Relaxed structures from a DFT study of an O vacancy near the interface of SiO2 on Si3N4

They can include metastable forms and reference structures, such as a clean host or a free molecule. Learned potentials proposed many of the starting structures, and made any amorphous part.

A periodic cell (H22N162O149Si194), relaxed in HSE06:
527
Lattice="11.3 11.3 0 -11.3 11.3 0 0.0291 0.0511 25.4063" pbc="T T T"
O -4.989 10.145 0.132
O 6.313 10.161 0.145
Si -4.428 8.623 0.242
Si 6.889 8.648 0.259
Si -8.069 9.725 0.297
Si 3.223 9.752 0.317
O -0.806 10.594 0.334
O 10.553 10.594 0.267
O -2.281 5.908 0.359
N 1.809 6.511 0.364
N -0.575 7.882 0.448
O -2.285 17.212 0.354
N 1.803 17.768 0.35
N -0.569 19.17 0.43
Si -1.662 2.236 0.607
O -0.173 2.882 0.733
Si -1.655 13.563 0.7
O 5.009 5.945 0.793
N -7.092 8.37 0.808
N 4.202 8.395 0.827
O 5.006 17.223 0.798
Si 1.223 2.013 0.899
N 1.683 9.296 0.888
N 1.695 20.561 0.867
O -0.206 14.258 0.951
N -7.512 11.148 1.071
N 3.791 11.165 1.097
Si 1.163 13.331 1.067
Si -5.162 16.117 1.077
Si 6.138 16.102 1.089
N -2.948 3.105 1.28
Si 3.492 3.865 1.291
Si -5.78 10.918 1.272
Si 5.522 10.927 1.289
N -2.99 14.409 1.29
Si 3.493 15.135 1.336
Si -1.28 6.62 1.41
Si -1.284 17.923 1.408
O 2.568 2.57 1.606
N -5.024 12.35 1.603
N 6.293 12.35 1.616
O 2.566 13.847 1.686
N -6.203 14.83 1.699
N 5.104 14.82 1.735
N -4.664 7.966 1.83
N 6.637 7.983 1.84
Si 10.661 11.146 1.824
N -2.028 12.186 1.835
N 9.289 12.168 1.764
Si -0.674 11.138 1.89
N -0.083 5.506 1.997
Si 1.535 6.148 1.973
N -0.091 16.815 2.006
Si 1.531 17.436 1.971
N 0.722 0.907 2.111
Si -3.52 12.91 2.071
Si 7.811 12.906 2.053
N 0.684 12.191 2.22
N 2.735 4.98 2.326
N 2.723 16.268 2.341
N -4.167 5.284 2.425
Si -6.256 8.425 2.373
Si 5.044 8.439 2.385
N -4.18 16.596 2.425
Si 1.314 9.21 2.583
Si 1.317 20.497 2.56
Si -5.779 13.473 2.7
Si 5.549 13.463 2.726
Si -3.23 3.898 2.788
N -6.086 10.068 2.789
N 5.22 10.077 2.809
Si -3.26 15.205 2.8
N -0.296 21.1 2.815
N -2.139 7.11 2.898
N -0.309 9.784 2.862
Si -7.537 11.031 2.867
Si 3.77 11.037 2.891
N -2.143 18.415 2.896
H -1.02 20.402 2.938
Si -3.894 6.924 2.951
H -1.017 9.064 2.952
Si -3.898 18.234 2.955
N 1.478 7.556 3.083
N 1.478 18.85 3.076
N -4.227 13.86 3.401
N 7.115 13.851 3.395
Si -0.301 4.623 3.456
H 3.624 6.915 3.468
N -8.905 10.187 3.493
N 2.397 10.195 3.517
Si -0.316 15.922 3.458
H 3.619 18.213 3.47
N -6.99 12.581 3.607
N 4.329 12.581 3.638
Si 0.741 1.69 3.748
N 0.895 3.424 3.706
N -1.788 3.851 3.739
N -6.891 7.499 3.686
N 4.409 7.504 3.691
N 0.88 14.729 3.743
N -1.807 15.152 3.738
Si 2.396 4.244 3.83
Si 0.715 12.998 3.832
Si 2.384 15.543 3.851
H -1.529 1.88 4.061
H -1.563 13.18 4.103
N -0.803 1.256 4.379
Si -1.638 6.715 4.532
N -0.828 12.586 4.452
Si -1.642 18.02 4.53
N -0.13 5.997 4.642
N -4.471 7.377 4.575
N 6.827 7.383 4.58
N -0.136 17.3 4.643
N 2.419 5.666 4.722
Si 1.35 6.921 4.725
N 2.417 16.971 4.73
Si 1.345 18.222 4.723
N -9.331 12.439 4.859
N 1.971 12.446 4.901
N 3.438 3.527 4.982
N 3.432 14.829 4.998
N -2.857 5.554 5.107
Si -9.4 10.718 5.078
Si 1.9 10.722 5.103
Si -7.771 13.163 5.086
Si 3.535 13.167 5.106
N -2.861 16.858 5.109
Si -6.054 7.208 5.155
Si 5.245 7.209 5.159
H -3.887 13.765 5.2
H 7.435 13.754 5.192
Si -2.262 4.021 5.452
Si -2.271 15.323 5.455
N 0.332 10.416 5.674
Si 10.299 11.612 5.741
N 0.334 21.707 5.652
N -2.032 7.777 5.843
Si -1.013 11.609 5.781
N -2.033 19.08 5.84
Si -3.511 6.847 5.916
Si -3.512 18.151 5.919
Si 3.31 4.987 5.953
N 4.868 5.666 6.017
N -3.24 14.013 5.956
N 8.074 14.007 5.954
Si 3.31 16.293 5.96
N 4.87 16.967 6.015
N 1.865 7.693 6.213
N -8.228 10.142 6.225
N 3.071 10.141 6.246
N 1.86 18.997 6.21
N -2.376 10.68 6.273
N 8.93 10.689 6.256
H -0.449 5.004 6.369
H -5.748 10.671 6.417
H 5.551 10.667 6.427
H -0.455 16.301 6.367
N -6.235 8.274 6.55
N 5.065 8.274 6.554
N -1.125 4.306 6.654
N -7.128 12.833 6.669
N 4.18 12.833 6.685
N -1.128 15.601 6.652
Si -7.944 8.524 6.791
Si 3.358 8.521 6.8
Si -2.005 9.082 6.891
Si -2.004 20.391 6.879
Si -7.023 11.131 6.96
Si 4.28 11.13 6.974
N -0.559 0.859 7.281
N -0.569 12.148 7.32
N 2.284 5.166 7.366
N -4.296 6.553 7.39
Si 0.355 10.637 7.381
N 2.284 16.47 7.37
Si -5.507 16.572 7.428
Si 5.796 16.571 7.425
N -4.297 17.855 7.393
Si 0.354 21.94 7.357
Si -3.832 13.787 7.547
Si 7.471 13.788 7.543
N -5.238 14.841 7.645
N 6.067 14.843 7.643
Si 1.837 6.788 7.742
N -3.606 9.159 7.732
N 7.694 9.167 7.72
Si -3.319 10.893 7.745
Si 7.985 10.901 7.731
Si 1.833 18.093 7.739
Si -4.972 8.133 7.845
Si 6.33 8.137 7.846
N -0.541 9.281 7.949
N -4.506 12.167 7.911
N 6.797 12.17 7.91
N -0.542 20.589 7.937
N -9.673 11.506 8.129
N 1.63 11.507 8.144
Si -6.625 13.844 8.078
Si 4.681 13.847 8.085
Si -1.045 3.795 8.243
Si -1.046 15.091 8.242
N 0.587 3.157 8.27
N 3.171 7.687 8.328
N 0.588 14.455 8.27
N 3.169 18.992 8.321
Si 0.529 1.493 8.396
Si 0.531 12.792 8.414
N -2.371 2.714 8.501
N -2.373 14.011 8.504
Si 1.959 4.063 8.626
Si 1.96 15.363 8.627
N -7.091 10.843 8.687
N 4.214 10.844 8.7
N 4.909 5.54 8.848
N 4.908 16.841 8.842
N 0.588 6.95 8.938
N -8.034 14.386 8.875
N 3.269 14.388 8.879
N 0.584 18.253 8.933
N -2.427 11.16 9.188
N 8.876 11.164 9.176
Si -5.641 11.666 9.226
Si 5.665 11.669 9.232
Si 0.241 8.602 9.299
Si 0.234 19.907 9.29
Si 4.305 7.013 9.441
Si -8.713 10.968 9.421
Si 2.592 10.968 9.434
Si 4.302 18.314 9.433
N -5.678 8.143 9.457
N 5.624 8.145 9.46
N -1.078 4.86 9.587
Si -1.895 12.756 9.582
Si 9.406 12.759 9.577
N -1.077 16.159 9.582
H -6.02 16.278 9.604
H 5.279 16.282 9.601
N -6.21 13.154 9.699
N 5.096 13.157 9.704
N 1.692 9.546 9.864
N 1.684 20.849 9.856
N -0.214 1.262 9.957
N -0.214 12.566 9.972
H -1.927 4.837 10.13
H -1.926 16.138 10.127
N 1.71 4.833 10.158
Si 0.247 5.742 10.2
N 1.71 16.133 10.157
Si 0.248 17.043 10.194
N -4.837 10.646 10.29
N 6.468 10.646 10.294
Si -7.74 13.592 10.408
Si 3.564 13.594 10.412
Si -3.254 11.178 10.677
Si 8.055 11.175 10.669
N -8.897 12.29 10.655
N 2.407 12.293 10.666
Si -5.429 9.136 10.837
Si 5.875 9.134 10.842
N -0.394 8.679 10.891
N -0.401 19.979 10.883
N 3.868 6.486 11.033
H -2.503 7.043 11.039
N -2.863 12.873 10.978
N 8.442 12.872 10.973
N 3.866 17.788 11.024
H -2.503 18.333 11.033
Si 2.927 5.017 11.346
Si 2.928 16.32 11.344
Si 0.648 0.855 11.36
Si 0.647 12.156 11.373
Si 1.175 9.207 11.462
Si 1.169 20.509 11.454
N -7.643 14.766 11.709
N 3.664 14.772 11.708
N -0.134 6.253 11.837
Si -1.33 7.54 11.77
N -0.131 17.551 11.831
Si -1.331 18.833 11.763
O -4.253 8.745 11.921
O 7.06 8.74 11.915
N -6.828 9.165 11.9
N 4.482 9.154 11.917
N -2.603 10.757 12.234
N 8.708 10.755 12.226
Si -7.536 7.633 12.306
Si 3.766 7.625 12.321
N -10.355 10.673 12.264
N 0.95 10.673 12.27
N 2.04 8.011 12.398
N 2.037 19.313 12.387
Si -2.226 12.468 12.491
Si 9.082 12.468 12.485
N -0.511 1.59 12.589
N -0.52 12.885 12.598
O 2.231 5.413 12.773
O 2.234 16.718 12.771
Si 1.152 6.613 12.93
O -5.718 16.025 12.95
O 5.596 16.028 12.943
Si 1.153 17.916 12.923
Si -3.868 9.936 13.005
Si 7.447 9.931 12.997
N 6.091 11.047 13.033
N -5.215 11.059 13.025
N -1.705 8.168 13.321
Si -6.689 10.236 13.297
Si 4.621 10.219 13.32
Si -6.795 14.821 13.26
Si 4.516 14.825 13.256
N -1.702 19.444 13.32
H -1.129 8.976 13.529
O -8.032 11.121 13.491
O 3.269 11.092 13.524
H -1.126 20.25 13.538
O -5.909 13.53 13.592
O 5.397 13.528 13.59
N -6.647 7.049 13.743
O -3.272 12.939 13.667
O 8.031 12.938 13.657
N 4.643 7.039 13.766
Si -9.589 10.745 13.781
Si 1.703 10.738 13.793
Si -5.298 5.958 13.914
O -3.853 6.75 13.894
Si 6.505 12.436 13.948
Si -5.311 17.244 13.932
O -3.867 18.034 13.896
Si -4.801 12.44 13.951
Si 0.112 1.873 14.135
Si 0.105 13.176 14.139
O 1.148 3.098 14.241
O 1.154 14.394 14.21
O 0.829 6.88 14.507
Si -2.905 7.945 14.524
O 0.832 18.19 14.5
Si -2.906 19.219 14.517
O 3.574 3.713 14.621
N 7.575 9.432 14.645
O -10.339 11.88 14.609
O 0.941 11.873 14.614
O 3.579 15.021 14.611
N -3.754 9.442 14.66
O 1.486 9.424 14.675
O 1.522 20.729 14.666
N -6.469 9.543 14.881
N 4.861 9.524 14.904
O -1.068 2.095 15.192
Si -6.789 7.916 15.231
O -1.061 13.425 15.207
O -5.112 5.164 15.325
Si 4.509 7.901 15.26
O -5.125 16.441 15.339
Si 2.224 3.297 15.449
Si 2.223 14.595 15.424
Si 1.531 19.324 15.445
Si 1.514 8.021 15.455
O -4.922 11.83 15.465
O 6.398 11.822 15.462
Si -5.053 10.196 15.641
Si 6.294 10.184 15.627
O 3.032 7.636 15.829
O 3.045 18.92 15.818
O -2.202 7.771 15.965
O -2.229 19.022 15.966
O -5.674 7.405 16.321
O -8.896 13.201 16.31
O 2.391 13.185 16.26
O 5.586 7.352 16.37
O 1.531 4.397 16.472
O 1.521 15.684 16.454
Si -4.98 5.976 16.713
Si -5.014 17.217 16.749
Si -1.063 1.966 16.794
O -0.822 5.796 16.817
Si -1.072 13.273 16.808
O -0.834 17.074 16.843
O 0.812 8.236 16.884
O 0.824 19.546 16.87
Si -2.014 6.797 17.238
O 6.168 9.96 17.239
O 8.75 12.838 17.178
O -2.572 12.87 17.18
Si -2.044 18.061 17.248
O 0.08 0.948 17.284
O -3.492 6.112 17.34
O -5.266 9.994 17.253
O 0.068 12.241 17.282
Si 0.192 4.676 17.39
Si -9.616 12.2 17.422
Si 1.675 12.19 17.381
Si 0.201 15.963 17.399
O -3.52 17.371 17.368
O -0.716 3.36 17.489
O -9.326 10.577 17.509
O 1.964 10.57 17.484
O -0.704 14.647 17.53
O 5.462 16.43 17.746
O -5.863 16.33 17.765
Si 1.223 9.243 18.101
Si 1.217 20.547 18.097
O 4.676 14.093 18.379
Si 5.838 10.767 18.613
Si -3.356 13.071 18.566
Si 7.97 13.088 18.557
O 7.27 14.548 18.584
O -1.644 7.513 18.658
O -0.196 9.687 18.747
Si -5.52 10.771 18.664
O 4.384 11.46 18.747
O -4.491 11.979 18.696
O 6.837 11.998 18.717
O 2.26 12.857 18.739
O -6.691 14.086 18.732
O -4.069 14.521 18.656
Si 5.797 15.209 18.733
O -1.667 18.797 18.656
O -0.215 20.978 18.724
O -9.091 12.844 18.813
O 0.533 5.108 18.892
Si -5.527 15.197 18.858
O 0.584 16.391 18.894
O -6.956 11.462 18.96
Si 3.827 12.935 19.129
O 2.111 8.393 19.188
O 2.092 19.689 19.187
Si -7.581 12.902 19.383
Si -1.332 20.129 19.537
Si -1.318 8.841 19.552
O -2.273 12.77 19.716
O 9.04 12.808 19.726
O -2.732 9.577 19.78
O 8.558 9.568 19.778
O -5.258 9.805 19.943
O 6.032 9.837 19.93
O 5.742 15.919 20.175
O 3.839 17.858 20.21
O 3.79 6.521 20.284
O -5.522 15.987 20.255
Si 0.689 5.001 20.491
Si 2.48 7.471 20.492
Si 0.739 16.262 20.493
Si 2.505 18.761 20.471
O 1.812 3.864 20.71
O 3.922 13.398 20.673
O 1.842 15.103 20.717
O 1.251 6.476 20.911
Si -3.924 9.826 20.863
Si 7.365 9.833 20.856
O 1.317 17.729 20.918
O -7.675 13.258 20.971
O -0.694 20.026 21.038
O -0.698 8.747 21.062
Si 4.84 16.906 21.081
Si 4.796 5.584 21.168
O -0.686 4.561 21.286
Si -2.341 12.278 21.252
Si 8.973 12.277 21.252
O -0.644 15.834 21.282
O -3.643 11.31 21.506
O 7.671 11.311 21.503
Si 3.133 14.533 21.505
O 10.242 11.341 21.598
O -1.069 11.358 21.619
Si 2.933 3.24 21.716
O 2.854 8.467 21.725
O 2.875 19.748 21.712
O 3.972 4.468 22.026
O -5.506 6.524 21.981
O -4.017 8.691 22.014
O 7.247 8.692 21.998
O -2.338 13.7 22.033
O 3.993 15.832 21.957
O -2.309 2.381 22.06
O 5.73 6.528 22.064
Si -0.466 9.957 22.146
Si -0.465 21.234 22.124
O 1.109 10.275 22.379
O 1.111 21.546 22.365
Si -1.246 3.549 22.465
Si -1.259 14.846 22.454
O 2.656 13.754 22.812
Si -4.483 7.386 22.876
Si 6.796 7.401 22.891
O 0.035 2.724 22.983
Si -9.113 9.193 22.958
Si 2.181 9.222 22.975
O -0.017 13.985 23.003
O -3.208 6.466 23.277
O -3.216 17.787 23.271
Si 1.523 3.042 23.518
O -1.172 9.464 23.507
O -1.18 20.728 23.477
O -1.969 4.312 23.702
O 1.454 4.727 23.722
Si 1.407 14.237 23.682
O -1.974 15.631 23.681
O 1.27 8.167 23.809
O 1.461 15.913 23.755
O 1.281 19.434 23.79
O 3.683 6.612 24.018
O 3.683 17.838 24.015
O -8.079 9.823 24.051
O 3.216 9.844 24.071
Si -2.96 5.353 24.442
N -5.18 7.777 24.393
N 6.135 7.807 24.416
Si -2.964 16.669 24.429
Si 2.545 5.571 24.577
Si 2.548 16.797 24.589
O 1.722 1.969 24.744
H -1.745 13.129 24.734
H 9.435 13.101 24.657
O 1.505 13.189 24.914
O -4.37 4.76 25.028
O -4.373 16.074 25.016
Si -6.585 7.16 25.137
Si -1.342 9.274 25.097
Si -1.322 20.568 25.074
O 3.366 4.293 25.152
Si 4.721 7.2 25.15
O 3.364 15.533 25.194
Si 1.078 8.02 25.401
O -2.856 8.88 25.359
O 8.463 8.919 25.389
Si 1.086 19.284 25.382
